Relaxed surfaces of Si3Mn2Fe7 (P-3m1)

Miller indices refer to the conventional cell with roughly a = 4.0 Å, c = 9.7 Å. A slab's termination, or an adsorbate's site, needn't be the most stable one. Unless it was free, the lattice is the bulk crystal's, which may come from another functional.

A (11-20) slab with N added as an adsorbate (56 Fe, 16 Mn, 1 N and 24 Si atoms, net moment 2.5 μB), relaxed in RPBE with the first 48 atoms held:
97
Lattice="6.8877 0 0 0 19.4958 0 0 0 20.2449" pbc="T T F"
Mn 1.172 1.691 5.79
Fe 3.444 4.874 5.803
Mn 5.716 8.057 5.79
Mn 1.172 11.439 5.79
Fe 3.444 14.622 5.803
Mn 5.716 17.805 5.79
Si 3.444 0 5.882
Fe 5.732 0.72 5.94
Fe 3.538 2.42 5.863
Si 5.819 3.141 5.871
Fe 1.122 4.187 5.889
Fe 5.766 5.561 5.889
Si 1.068 6.607 5.871
Fe 3.349 7.328 5.863
Fe 1.156 9.028 5.94
Si 3.444 9.748 5.882
Fe 5.732 10.468 5.94
Fe 3.538 12.168 5.863
Si 5.819 12.889 5.871
Fe 1.122 13.935 5.889
Fe 5.766 15.309 5.889
Si 1.068 16.355 5.871
Fe 3.349 17.076 5.863
Fe 1.156 18.776 5.94
Fe 4.595 4.072 7.825
Fe 2.293 5.675 7.825
Fe 4.595 13.82 7.825
Fe 2.293 15.423 7.825
Si 0 0 7.924
Fe 2.283 0.788 7.869
Mn 4.61 1.642 7.854
Fe 0.026 2.414 7.892
Si 2.305 3.223 7.868
Fe 0 4.874 7.929
Si 4.583 6.525 7.868
Fe 6.862 7.334 7.892
Mn 2.278 8.106 7.854
Fe 4.605 8.959 7.869
Si 0 9.748 7.924
Fe 2.283 10.536 7.869
Mn 4.61 11.39 7.854
Fe 0.026 12.162 7.892
Si 2.305 12.971 7.868
Fe 0 14.622 7.929
Si 4.583 16.273 7.868
Fe 6.862 17.082 7.892
Mn 2.278 17.854 7.854
Fe 4.605 18.707 7.869
Si 3.441 0.006 9.823
Fe 3.448 4.88 9.816
Si 3.463 9.754 9.82
Si 5.749 12.963 9.821
Fe 3.407 14.634 9.83
Fe 3.403 17.091 9.845
Fe 5.726 0.784 9.877
Mn 1.165 1.644 9.889
Fe 3.47 2.419 9.853
Si 5.752 3.223 9.878
Fe 1.155 4.074 9.918
Fe 5.742 5.681 9.922
Si 1.148 6.523 9.873
Fe 3.427 7.343 9.854
Mn 5.732 8.115 9.894
Fe 1.175 8.953 9.861
Fe 5.738 10.556 9.908
Mn 1.196 11.385 9.877
Fe 3.498 12.18 9.879
Fe 1.109 13.83 9.935
Si 1.114 16.276 9.861
Mn 5.72 17.841 9.898
Fe 1.155 18.712 9.871
Fe 5.713 15.396 9.952
Fe 2.284 0.734 11.809
Fe 4.629 9.062 11.818
Fe 2.334 10.469 11.781
Fe 0.111 12.084 11.848
Fe 4.598 18.781 11.808
Fe 0.1 2.414 11.881
Si 2.379 3.157 11.874
Fe 4.576 4.199 11.855
Fe 0.019 4.87 11.94
Fe 2.337 5.577 11.857
Si 4.53 6.631 11.875
Fe 6.822 7.317 11.878
Si 0.05 9.718 11.855
Si 2.311 12.895 11.854
Fe 4.393 14.015 11.932
Fe 2.22 15.358 11.861
Si 4.471 16.386 11.868
Fe 6.803 17.026 11.902
Mn 2.26 17.835 11.941
Si 6.886 19.481 11.862
Mn 4.617 1.7 11.952
Mn 2.298 8.076 11.951
Fe 6.804 14.567 12.015
Mn 4.589 11.534 12.076
N 5.732 13.026 12.695

A (11-20) slab with N added as an adsorbate (56 Fe, 16 Mn, 1 N and 24 Si atoms), relaxed in RPBE with the first 48 atoms held:
97
Lattice="6.8877 0 0 0 19.4958 0 0 0 20.2449" pbc="T T F"
Mn 1.172 1.691 5.79
Fe 3.444 4.874 5.803
Mn 5.716 8.057 5.79
Mn 1.172 11.439 5.79
Fe 3.444 14.622 5.803
Mn 5.716 17.805 5.79
Si 3.444 0 5.882
Fe 5.732 0.72 5.94
Fe 3.538 2.42 5.863
Si 5.819 3.141 5.871
Fe 1.122 4.187 5.889
Fe 5.766 5.561 5.889
Si 1.068 6.607 5.871
Fe 3.349 7.328 5.863
Fe 1.156 9.028 5.94
Si 3.444 9.748 5.882
Fe 5.732 10.468 5.94
Fe 3.538 12.168 5.863
Si 5.819 12.889 5.871
Fe 1.122 13.935 5.889
Fe 5.766 15.309 5.889
Si 1.068 16.355 5.871
Fe 3.349 17.076 5.863
Fe 1.156 18.776 5.94
Fe 4.595 4.072 7.825
Fe 2.293 5.675 7.825
Fe 4.595 13.82 7.825
Fe 2.293 15.423 7.825
Si 0 0 7.924
Fe 2.283 0.788 7.869
Mn 4.61 1.642 7.854
Fe 0.026 2.414 7.892
Si 2.305 3.223 7.868
Fe 0 4.874 7.929
Si 4.583 6.525 7.868
Fe 6.862 7.334 7.892
Mn 2.278 8.106 7.854
Fe 4.605 8.959 7.869
Si 0 9.748 7.924
Fe 2.283 10.536 7.869
Mn 4.61 11.39 7.854
Fe 0.026 12.162 7.892
Si 2.305 12.971 7.868
Fe 0 14.622 7.929
Si 4.583 16.273 7.868
Fe 6.862 17.082 7.892
Mn 2.278 17.854 7.854
Fe 4.605 18.707 7.869
Si 3.444 0 9.794
Fe 3.435 4.864 9.821
Si 3.444 9.748 9.821
Fe 3.453 14.632 9.821
Fe 5.719 0.786 9.891
Mn 1.136 1.65 9.862
Fe 3.462 2.395 9.875
Si 5.732 3.213 9.893
Fe 1.138 4.07 9.906
Fe 5.727 5.67 9.915
Si 1.133 6.524 9.875
Fe 3.416 7.329 9.852
Mn 5.72 8.104 9.89
Fe 1.161 8.96 9.876
Fe 5.727 10.536 9.876
Mn 1.168 11.392 9.89
Fe 3.472 12.167 9.852
Si 5.755 12.972 9.875
Fe 1.161 13.826 9.915
Fe 5.749 15.426 9.906
Si 1.155 16.283 9.893
Fe 3.427 17.102 9.875
Mn 5.752 17.847 9.862
Fe 1.17 18.711 9.892
Si 0 0 11.841
Fe 2.288 0.764 11.811
Si 2.345 3.171 11.846
Fe 4.6 9.023 11.805
Fe 2.288 10.473 11.805
Si 4.543 16.325 11.847
Fe 4.599 18.733 11.811
Fe 0.074 2.42 11.89
Fe 4.554 4.169 11.858
Fe 6.878 4.873 11.934
Fe 2.313 5.579 11.858
Si 4.512 6.598 11.873
Fe 6.794 7.327 11.884
Mn 2.27 8.062 11.95
Si 0 9.748 11.864
Mn 4.618 11.434 11.949
Fe 0.094 12.169 11.884
Si 2.376 12.898 11.873
Fe 4.575 13.917 11.858
Fe 0.01 14.624 11.934
Fe 2.335 15.327 11.858
Fe 6.812 17.077 11.89
Mn 4.589 1.667 12.087
Mn 2.298 17.829 12.087
N 3.445 0.001 12.881

A (11-20) slab (56 Fe, 16 Mn and 24 Si atoms), relaxed in RPBE with the first 48 atoms held:
96
Lattice="6.8877 0 0 0 19.4958 0 0 0 20.2449" pbc="T T F"
Mn 1.172 1.691 5.79
Fe 3.444 4.874 5.803
Mn 5.716 8.057 5.79
Mn 1.172 11.439 5.79
Fe 3.444 14.622 5.803
Mn 5.716 17.805 5.79
Si 3.444 0 5.882
Fe 5.732 0.72 5.94
Fe 3.538 2.42 5.863
Si 5.819 3.141 5.871
Fe 1.122 4.187 5.889
Fe 5.766 5.561 5.889
Si 1.068 6.607 5.871
Fe 3.349 7.328 5.863
Fe 1.156 9.028 5.94
Si 3.444 9.748 5.882
Fe 5.732 10.468 5.94
Fe 3.538 12.168 5.863
Si 5.819 12.889 5.871
Fe 1.122 13.935 5.889
Fe 5.766 15.309 5.889
Si 1.068 16.355 5.871
Fe 3.349 17.076 5.863
Fe 1.156 18.776 5.94
Fe 4.595 4.072 7.825
Fe 2.293 5.675 7.825
Fe 4.595 13.82 7.825
Fe 2.293 15.423 7.825
Si 0 0 7.924
Fe 2.283 0.788 7.869
Mn 4.61 1.642 7.854
Fe 0.026 2.414 7.892
Si 2.305 3.223 7.868
Fe 0 4.874 7.929
Si 4.583 6.525 7.868
Fe 6.862 7.334 7.892
Mn 2.278 8.106 7.854
Fe 4.605 8.959 7.869
Si 0 9.748 7.924
Fe 2.283 10.536 7.869
Mn 4.61 11.39 7.854
Fe 0.026 12.162 7.892
Si 2.305 12.971 7.868
Fe 0 14.622 7.929
Si 4.583 16.273 7.868
Fe 6.862 17.082 7.892
Mn 2.278 17.854 7.854
Fe 4.605 18.707 7.869
Si 3.444 0 9.821
Fe 3.444 4.874 9.816
Si 3.444 9.748 9.821
Fe 3.445 14.622 9.816
Fe 5.727 0.788 9.875
Mn 1.166 1.642 9.891
Fe 3.47 2.414 9.852
Si 5.749 3.223 9.877
Fe 1.151 4.074 9.921
Fe 5.737 5.676 9.92
Si 1.139 6.526 9.877
Fe 3.417 7.335 9.852
Mn 5.721 8.107 9.891
Fe 1.16 8.96 9.876
Fe 5.727 10.537 9.875
Mn 1.166 11.39 9.891
Fe 3.47 12.162 9.852
Si 5.749 12.971 9.878
Fe 1.152 13.822 9.921
Fe 5.737 15.423 9.92
Si 1.139 16.274 9.877
Fe 3.418 17.082 9.852
Mn 5.722 17.854 9.891
Fe 1.161 18.709 9.876
Fe 2.289 0.721 11.805
Fe 4.599 9.029 11.805
Fe 2.288 10.468 11.806
Fe 4.601 18.776 11.806
Si 0 0.002 11.863
Fe 0.095 2.421 11.882
Si 2.376 3.141 11.874
Fe 4.565 4.187 11.856
Fe 0 4.875 11.942
Fe 2.322 5.561 11.856
Si 4.512 6.608 11.874
Fe 6.793 7.329 11.882
Si 6.886 9.75 11.863
Fe 0.095 12.169 11.88
Si 2.377 12.889 11.875
Fe 4.567 13.936 11.856
Fe 0.002 14.623 11.942
Fe 2.324 15.309 11.857
Si 4.513 16.355 11.873
Fe 6.794 17.078 11.884
Mn 4.617 1.691 11.954
Mn 2.272 8.058 11.955
Mn 4.617 11.439 11.956
Mn 2.273 17.806 11.954

A (0001) slab (14 Fe, 4 Mn and 6 Si atoms, net moment 0.2 μB), relaxed in r2SCAN with the first 12 atoms held:
24
Lattice="3.9624 0 0 -1.9812 3.4315 0 0 0 33.0294" pbc="T T F"
Si 0 2.288 11.949
Fe 1.981 1.144 12.958
Fe 0 0 13.689
Fe 0 2.288 14.42
Si 1.981 1.144 15.428
Fe 0 0 16.126
Mn 0 2.288 16.903
Fe 1.981 1.144 17.85
Si 0 0 18.57
Fe 0 2.288 19.291
Mn 1.981 1.144 20.238
Fe 0 0 21.015
Mn 0 2.288 6.883
Fe 1.981 1.144 8.093
Si 0 0 8.825
Fe 0 2.288 9.425
Mn 1.981 1.144 10.46
Fe 0 0 11.248
Si 0 2.288 21.791
Fe 1.981 1.144 22.674
Fe 0 0 23.436
Fe 0 2.288 24.501
Si 1.981 1.144 25.069
Fe 0 0 25.772

A (0001) slab (14 Fe, 4 Mn and 6 Si atoms, net moment 2.1 μB), relaxed in r2SCAN with the first 12 atoms held:
24
Lattice="3.9624 0 0 -1.9812 3.4315 0 0 0 33.0755" pbc="T T F"
Si 0 0 12.022
Fe 0 2.288 12.742
Mn 1.981 1.144 13.689
Fe 0 0 14.466
Si 0 2.288 15.164
Fe 1.981 1.144 16.172
Fe 0 0 16.903
Fe 0 2.288 17.634
Si 1.981 1.144 18.643
Fe 0 0 19.341
Mn 0 2.288 20.118
Fe 1.981 1.144 21.064
Fe 0 0 7.193
Fe 0 2.288 7.986
Si 1.981 1.144 8.822
Fe 0 0 9.541
Mn 0 2.288 10.376
Fe 1.981 1.144 11.28
Si 0 0 21.798
Fe 0 2.288 22.528
Mn 1.981 1.144 23.431
Fe 0 0 24.471
Si 0 2.288 24.898
Fe 1.981 1.144 25.733

A (10-10) slab (42 Fe, 12 Mn and 18 Si atoms), relaxed in r2SCAN:
72
Lattice="3.9624 0 0 0 19.5264 0 0 0 23.4308" pbc="T T F"
Mn 0 1.445 7.024
Mn 0 11.209 7.024
Fe 0 3.987 7.15
Fe 0 13.75 7.15
Si 0 6.382 7.223
Si 0 16.145 7.223
Fe 0 8.73 7.255
Fe 0 18.493 7.255
Fe 1.981 2.56 8.106
Fe 1.981 12.323 8.106
Fe 1.981 4.997 8.189
Fe 1.981 7.434 8.173
Fe 1.981 14.76 8.189
Fe 1.981 17.197 8.173
Si 1.981 0.083 8.258
Si 1.981 9.846 8.258
Fe 0 0.702 9.38
Si 0 3.127 9.448
Fe 0 5.599 9.448
Fe 0 10.465 9.38
Si 0 12.89 9.448
Fe 0 15.363 9.448
Mn 0 8.043 9.52
Mn 0 17.806 9.52
Mn 1.981 1.669 10.514
Fe 1.981 4.152 10.511
Mn 1.981 11.433 10.514
Fe 1.981 13.915 10.511
Si 1.981 6.593 10.617
Fe 1.981 9.023 10.583
Si 1.981 16.356 10.617
Fe 1.981 18.786 10.583
Si 0 0 11.715
Fe 0 2.458 11.658
Fe 0 4.882 11.715
Si 0 9.763 11.715
Fe 0 12.222 11.658
Fe 0 14.645 11.715
Fe 0 7.305 11.773
Fe 0 17.068 11.773
Fe 1.981 0.74 12.848
Si 1.981 3.171 12.813
Fe 1.981 10.503 12.848
Si 1.981 12.934 12.813
Fe 1.981 5.611 12.92
Mn 1.981 8.094 12.916
Fe 1.981 15.375 12.92
Mn 1.981 17.857 12.916
Mn 0 1.72 13.911
Mn 0 11.483 13.911
Fe 0 4.164 13.983
Si 0 6.636 13.983
Fe 0 13.927 13.983
Si 0 16.399 13.983
Fe 0 9.061 14.051
Fe 0 18.824 14.051
Fe 1.981 4.767 15.241
Si 1.981 9.68 15.173
Fe 1.981 14.53 15.241
Si 1.981 19.443 15.173
Fe 1.981 2.329 15.258
Fe 1.981 7.203 15.325
Fe 1.981 12.092 15.258
Fe 1.981 16.966 15.325
Fe 0 1.033 16.176
Si 0 3.381 16.208
Fe 0 10.797 16.176
Si 0 13.144 16.208
Fe 0 5.776 16.281
Fe 0 15.539 16.281
Mn 0 8.318 16.406
Mn 0 18.081 16.406

A (01-12) slab (56 Fe, 16 Mn and 24 Si atoms), relaxed in r2SCAN with the first 36 atoms held:
96
Lattice="3.9624 0 0 0 23.8682 0 0 0 25.5153" pbc="T T F"
Fe 1.981 1.247 10.99
Fe 0 7.223 10.984
Fe 1.981 13.181 10.99
Fe 0 19.157 10.984
Si 1.981 8.706 11.34
Si 1.981 20.64 11.34
Mn 0 2.68 11.381
Mn 0 14.614 11.381
Fe 1.981 3.973 11.87
Fe 0 9.934 11.874
Fe 1.981 15.907 11.87
Fe 0 21.869 11.874
Si 0 5.202 12.405
Mn 1.981 11.228 12.363
Si 0 17.136 12.405
Mn 1.981 23.162 12.363
Fe 0 0.726 12.755
Fe 1.981 6.685 12.761
Fe 0 12.66 12.755
Fe 1.981 18.619 12.761
Si 1.981 1.973 13.276
Fe 0 7.94 13.276
Si 1.981 13.908 13.276
Fe 0 19.875 13.276
Fe 0 3.221 13.797
Fe 1.981 9.196 13.791
Fe 0 15.155 13.797
Fe 1.981 21.13 13.791
Si 0 10.679 14.147
Si 0 22.613 14.147
Mn 1.981 4.653 14.189
Mn 1.981 16.587 14.189
Fe 0 5.946 14.678
Fe 1.981 11.908 14.682
Fe 0 17.881 14.678
Fe 1.981 23.842 14.682
Fe 0 8.657 7.289
Fe 0 20.591 7.289
Fe 0 3.868 7.731
Si 1.981 10.025 7.69
Fe 0 15.802 7.731
Si 1.981 21.959 7.69
Fe 1.981 5.322 8.095
Fe 0 11.255 8.136
Fe 1.981 17.256 8.095
Fe 0 23.189 8.136
Mn 1.981 0.835 8.406
Mn 1.981 12.769 8.406
Si 0 6.623 8.652
Si 0 18.557 8.652
Fe 1.981 7.906 8.865
Fe 1.981 19.84 8.865
Fe 0 1.994 9.141
Fe 0 13.928 9.141
Si 1.981 3.234 9.544
Si 1.981 15.168 9.544
Mn 0 9.27 9.573
Mn 0 21.204 9.573
Fe 0 4.617 9.922
Fe 0 16.551 9.922
Fe 1.981 10.722 9.951
Fe 1.981 22.656 9.951
Fe 1.981 5.958 10.441
Fe 1.981 17.892 10.441
Si 0 0.001 10.495
Si 0 11.935 10.495
Mn 0 1.277 15.17
Si 1.981 7.21 15.203
Mn 0 13.211 15.17
Si 1.981 19.144 15.203
Fe 1.981 2.716 15.569
Fe 0 8.657 15.559
Fe 1.981 14.65 15.569
Fe 0 20.591 15.559
Si 0 3.936 16.13
Fe 1.981 9.922 16.066
Si 0 15.87 16.13
Fe 1.981 21.856 16.066
Fe 1.981 5.222 16.626
Fe 1.981 17.156 16.626
Fe 0 11.27 16.785
Fe 0 23.204 16.785
Si 1.981 0.737 16.895
Si 1.981 12.671 16.895
Mn 0 6.611 17.029
Mn 0 18.545 17.029
Fe 0 1.818 17.552
Fe 1.981 7.994 17.586
Fe 0 13.753 17.552
Fe 1.981 19.929 17.586
Si 0 9.171 17.922
Si 0 21.105 17.922
Mn 1.981 3.243 17.994
Mn 1.981 15.177 17.994
Fe 1.981 10.63 18.285
Fe 1.981 22.564 18.285

A (01-11) slab (56 Fe, 16 Mn and 24 Si atoms), relaxed in r2SCAN with the first 36 atoms held:
96
Lattice="3.9624 0 0 0 20.6974 0 0 0 26.4643" pbc="T T F"
Si 0 2.276 11.218
Si 0 9.281 11.18
Si 1.981 12.624 11.218
Si 1.981 19.629 11.18
Si 1.981 5.62 11.255
Si 0 15.968 11.255
Fe 0 6.95 12
Fe 1.981 10.319 12.028
Fe 1.981 17.299 12
Fe 0 20.667 12.028
Fe 1.981 3.335 12.058
Fe 0 13.684 12.058
Mn 1.981 1.082 12.85
Mn 0 4.607 12.823
Fe 1.981 8.019 12.836
Mn 0 11.431 12.85
Mn 1.981 14.956 12.823
Fe 0 18.368 12.836
Fe 0 2.354 13.615
Fe 1.981 5.72 13.644
Fe 1.981 12.703 13.615
Fe 0 16.068 13.644
Fe 0 9.088 13.673
Fe 1.981 19.437 13.673
Si 0 0.07 14.418
Si 1.981 10.419 14.418
Si 1.981 3.414 14.455
Si 0 6.757 14.492
Si 0 13.762 14.455
Si 1.981 17.106 14.492
Fe 1.981 8.088 15.237
Fe 0 18.437 15.237
Fe 1.981 1.108 15.265
Fe 0 4.473 15.295
Fe 0 11.456 15.265
Fe 1.981 14.821 15.295
Fe 1.981 10.279 7.203
Fe 0 20.628 7.203
Fe 1.981 3.382 7.307
Fe 0 6.817 7.264
Fe 0 13.73 7.307
Fe 1.981 17.166 7.264
Si 1.981 1.096 7.994
Si 1.981 8.002 8.048
Si 0 11.445 7.994
Si 0 18.35 8.048
Si 0 4.509 8.078
Si 1.981 14.858 8.078
Fe 1.981 5.714 8.498
Fe 0 9.125 8.516
Fe 0 16.063 8.498
Fe 1.981 19.474 8.516
Fe 0 2.232 8.67
Fe 1.981 12.581 8.67
Mn 1.981 3.47 9.635
Fe 0 6.857 9.593
Mn 1.981 10.278 9.6
Mn 0 13.819 9.635
Fe 1.981 17.205 9.593
Mn 0 20.627 9.6
Fe 1.981 1.206 10.369
Fe 0 4.598 10.428
Fe 1.981 7.945 10.445
Fe 0 11.555 10.369
Fe 1.981 14.946 10.428
Fe 0 18.294 10.445
Mn 0 2.222 16.055
Mn 1.981 5.752 16.062
Fe 0 9.162 16.057
Mn 1.981 12.571 16.055
Mn 0 16.101 16.062
Fe 1.981 19.511 16.057
Fe 1.981 3.483 16.858
Fe 0 6.878 16.888
Fe 0 13.831 16.858
Fe 1.981 17.226 16.888
Fe 1.981 10.25 16.973
Fe 0 20.599 16.973
Si 1.981 1.201 17.622
Si 0 11.55 17.622
Si 0 4.526 17.668
Si 1.981 14.875 17.668
Si 1.981 7.9 17.785
Si 0 18.249 17.785
Fe 0 2.197 18.398
Fe 0 9.31 18.433
Fe 1.981 12.545 18.398
Fe 1.981 19.659 18.433
Fe 1.981 5.524 18.564
Fe 0 15.872 18.564
Mn 0 6.926 19.342
Mn 1.981 17.275 19.342
Fe 0 0.027 19.36
Mn 1.981 3.161 19.44
Fe 1.981 10.376 19.36
Mn 0 13.509 19.44

A (10-12) slab (56 Fe, 16 Mn and 24 Si atoms), relaxed in r2SCAN with the first 48 atoms held:
96
Lattice="3.9624 0 0 0 23.8682 0 0 0 24.2236" pbc="T T F"
Si 1.981 1.913 9.947
Si 1.981 13.847 9.947
Mn 0 0.048 10.035
Fe 0 3.994 10.012
Mn 0 7.939 9.989
Si 1.981 9.961 10.012
Mn 0 11.982 10.035
Fe 0 15.928 10.012
Mn 0 19.873 9.989
Si 1.981 21.895 10.012
Si 1.981 6.074 10.076
Si 1.981 18.008 10.076
Fe 1.981 0.026 11.417
Fe 1.981 3.934 11.368
Fe 0 5.988 11.414
Fe 0 9.892 11.362
Fe 1.981 11.96 11.417
Fe 1.981 15.868 11.368
Fe 0 17.922 11.414
Fe 0 21.826 11.362
Fe 0 2.08 11.463
Fe 1.981 8.056 11.469
Fe 0 14.014 11.463
Fe 1.981 19.99 11.469
Fe 1.981 2.02 12.819
Mn 1.981 5.966 12.796
Si 0 7.987 12.819
Mn 1.981 10.009 12.842
Si 0 11.874 12.755
Fe 1.981 13.954 12.819
Mn 1.981 17.9 12.796
Si 0 19.921 12.819
Mn 1.981 21.943 12.842
Si 0 23.808 12.755
Si 0 4.101 12.884
Si 0 16.035 12.884
Fe 0 1.96 14.175
Fe 1.981 4.014 14.221
Fe 1.981 7.919 14.169
Fe 0 9.987 14.225
Fe 0 13.894 14.175
Fe 1.981 15.948 14.221
Fe 1.981 19.853 14.169
Fe 0 21.921 14.225
Fe 1.981 0.107 14.27
Fe 0 6.082 14.276
Fe 1.981 12.041 14.27
Fe 0 18.016 14.276
Mn 1.981 1.994 7.119
Mn 1.981 9.872 7.052
Mn 1.981 13.928 7.119
Mn 1.981 21.806 7.052
Fe 1.981 5.944 7.221
Fe 1.981 17.878 7.221
Si 0 0.046 7.387
Si 0 3.946 7.365
Si 0 7.99 7.396
Si 0 11.98 7.387
Si 0 15.88 7.365
Si 0 19.924 7.396
Fe 0 2.01 8.604
Fe 1.981 4.051 8.645
Fe 0 5.96 8.55
Fe 1.981 7.941 8.571
Fe 0 10.008 8.608
Fe 1.981 11.869 8.554
Fe 0 13.944 8.604
Fe 1.981 15.985 8.645
Fe 0 17.894 8.55
Fe 1.981 19.875 8.571
Fe 0 21.942 8.608
Fe 1.981 23.803 8.554
Mn 0 3.984 15.649
Si 1.981 6.002 15.574
Si 1.981 9.908 15.559
Fe 0 11.913 15.635
Mn 0 15.918 15.649
Si 1.981 17.936 15.574
Si 1.981 21.842 15.559
Fe 0 23.847 15.635
Si 1.981 2.162 15.667
Mn 0 8.076 15.658
Si 1.981 14.096 15.667
Mn 0 20.01 15.658
Fe 1.981 0.013 17.118
Fe 0 1.822 17.102
Fe 1.981 11.947 17.118
Fe 0 13.756 17.102
Fe 1.981 4.241 17.24
Fe 0 6.092 17.172
Fe 1.981 7.891 17.2
Fe 0 10.04 17.186
Fe 1.981 16.175 17.24
Fe 0 18.027 17.172
Fe 1.981 19.825 17.2
Fe 0 21.974 17.186

A (10-11) slab (56 Fe, 16 Mn and 24 Si atoms, net moment 2.3 μB), relaxed in r2SCAN:
96
Lattice="3.9624 0 0 0 20.6974 0 0 0 27.2296" pbc="T T F"
Si 0 0.07 7.319
Fe 1.981 4.061 7.409
Fe 0 14.31 7.437
Mn 0 8.07 7.503
Mn 1.981 18.667 7.544
Fe 0 2.435 7.858
Fe 1.981 12.754 7.911
Si 1.981 6.548 8.313
Fe 0 10.644 8.275
Si 0 16.883 8.317
Fe 1.981 0.418 8.388
Fe 0 4.76 8.633
Fe 1.981 15.091 8.639
Fe 1.981 8.941 8.903
Fe 0 19.222 9.015
Si 1.981 2.569 9.361
Si 0 12.891 9.405
Fe 0 6.937 9.625
Fe 1.981 17.292 9.564
Mn 0 0.852 9.847
Mn 1.981 11.19 9.863
Fe 1.981 4.921 10.045
Fe 0 15.257 10.043
Si 1.981 19.589 10.348
Si 0 9.211 10.388
Fe 0 3.209 10.629
Fe 1.981 13.543 10.637
Mn 1.981 7.264 10.917
Mn 0 17.597 10.905
Fe 1.981 1.16 11.215
Fe 0 11.483 11.228
Si 0 5.48 11.512
Si 1.981 15.83 11.469
Fe 1.981 9.511 11.688
Fe 0 19.867 11.678
Fe 1.981 3.48 11.979
Fe 0 13.821 11.981
Fe 0 7.776 12.314
Fe 1.981 18.125 12.276
Si 0 1.462 12.493
Si 1.981 11.809 12.507
Fe 1.981 5.779 12.809
Fe 0 16.11 12.794
Mn 0 10.017 13.115
Mn 1.981 20.372 13.083
Fe 0 3.775 13.329
Fe 1.981 14.127 13.318
Si 1.981 8.076 13.631
Si 0 18.419 13.598
Fe 1.981 2.023 13.901
Fe 0 12.368 13.911
Mn 0 6.123 14.147
Mn 1.981 16.478 14.115
Fe 0 0.018 14.42
Fe 1.981 10.385 14.435
Si 1.981 4.335 14.737
Si 0 14.686 14.722
Fe 1.981 18.719 14.916
Fe 0 8.369 14.954
Fe 1.981 12.674 15.249
Fe 0 2.317 15.25
Fe 0 16.984 15.541
Fe 1.981 6.627 15.552
Si 1.981 0.317 15.717
Si 0 10.664 15.76
Fe 0 4.637 16.015
Fe 1.981 15.012 16.002
Mn 1.981 8.898 16.325
Mn 0 19.231 16.313
Fe 1.981 2.588 16.6
Fe 0 12.952 16.593
Si 1.981 17.284 16.842
Si 0 6.906 16.882
Fe 0 0.876 17.185
Fe 1.981 11.238 17.186
Mn 1.981 4.945 17.383
Mn 0 15.305 17.366
Fe 1.981 19.558 17.605
Fe 0 9.203 17.666
Si 1.981 13.603 17.824
Si 0 3.228 17.869
Fe 1.981 7.272 18.214
Fe 0 17.554 18.327
Fe 1.981 1.038 18.596
Fe 0 11.404 18.59
Fe 0 5.38 18.841
Si 1.981 9.612 18.913
Si 0 19.946 18.917
Fe 1.981 15.851 18.954
Fe 0 13.741 19.318
Fe 1.981 3.362 19.371
Mn 0 7.827 19.686
Mn 1.981 18.424 19.726
Fe 0 1.736 19.821
Fe 1.981 12.185 19.792
Si 1.981 5.727 19.911
